Relaxed surfaces of HgMgO2 (P63/mmc)

Miller indices refer to the conventional cell with roughly a = 3.2 Å, c = 12.0 Å. A slab's termination, or an adsorbate's site, needn't be the most stable one. Unless it was free, the lattice is the bulk crystal's, which may come from another functional.

A (10-10) slab (8 Hg, 8 Mg and 16 O atoms), relaxed in r2SCAN+rVV10:
32
Lattice="3.1777 0 0 0 12.0158 0 0 0 24.4104" pbc="T T F"
Hg 0 9.012 7.104
O 0 7.044 7.243
O 0 10.98 7.243
Mg 1.589 6.188 8.143
Mg 1.589 11.836 8.143
O 0 1.027 8.872
Hg 0 3.004 8.851
O 0 4.981 8.872
O 1.589 7.04 9.989
Hg 1.589 9.012 9.953
O 1.589 10.984 9.989
Mg 0 0.01 10.837
Mg 0 5.998 10.837
O 1.589 1.032 11.713
Hg 1.589 3.004 11.698
O 1.589 4.976 11.713
O 0 7.04 12.698
Hg 0 9.012 12.713
O 0 10.984 12.698
Mg 1.589 6.018 13.573
Mg 1.589 12.006 13.573
O 0 1.032 14.422
O 0 4.976 14.422
Hg 0 3.004 14.457
O 1.589 7.035 15.538
O 1.589 10.989 15.538
Hg 1.589 9.012 15.56
Mg 0 0.18 16.267
Mg 0 5.828 16.267
O 1.589 1.036 17.168
O 1.589 4.972 17.168
Hg 1.589 3.004 17.307

A (10-10) slab (12 Hg, 12 Mg and 24 O atoms), relaxed in r2SCAN+rVV10 with the first 16 atoms held:
48
Lattice="3.1777 0 0 0 12.0158 0 0 0 29.9143" pbc="T T F"
O 0 7.038 12.664
Hg 0 9.012 12.664
O 0 10.986 12.664
Mg 1.589 0 13.581
Mg 1.589 6.008 13.581
O 0 1.03 14.498
Hg 0 3.004 14.498
O 0 4.978 14.498
O 1.589 7.038 15.416
Hg 1.589 9.012 15.416
O 1.589 10.986 15.416
Mg 0 0 16.333
Mg 0 6.008 16.333
O 1.589 1.03 17.25
Hg 1.589 3.004 17.25
O 1.589 4.978 17.25
Hg 0 9.012 7.093
O 0 7.042 7.231
O 0 10.981 7.231
Mg 1.589 6.187 8.134
Mg 1.589 11.837 8.134
O 0 1.027 8.874
Hg 0 3.004 8.853
O 0 4.981 8.874
Hg 1.589 9.012 9.934
O 1.589 7.039 9.974
O 1.589 10.985 9.974
Mg 0 0.008 10.831
Mg 0 6 10.831
O 1.589 1.034 11.725
Hg 1.589 3.004 11.711
O 1.589 4.974 11.725
O 0 7.042 18.189
Hg 0 9.012 18.203
O 0 10.982 18.189
Mg 1.589 6.016 19.083
Mg 1.589 12.008 19.083
O 0 1.031 19.94
O 0 4.977 19.94
Hg 0 3.004 19.98
O 1.589 7.035 21.041
O 1.589 10.989 21.041
Hg 1.589 9.012 21.061
Mg 0 0.179 21.781
Mg 0 5.829 21.781
O 1.589 1.034 22.684
O 1.589 4.973 22.684
Hg 1.589 3.004 22.822
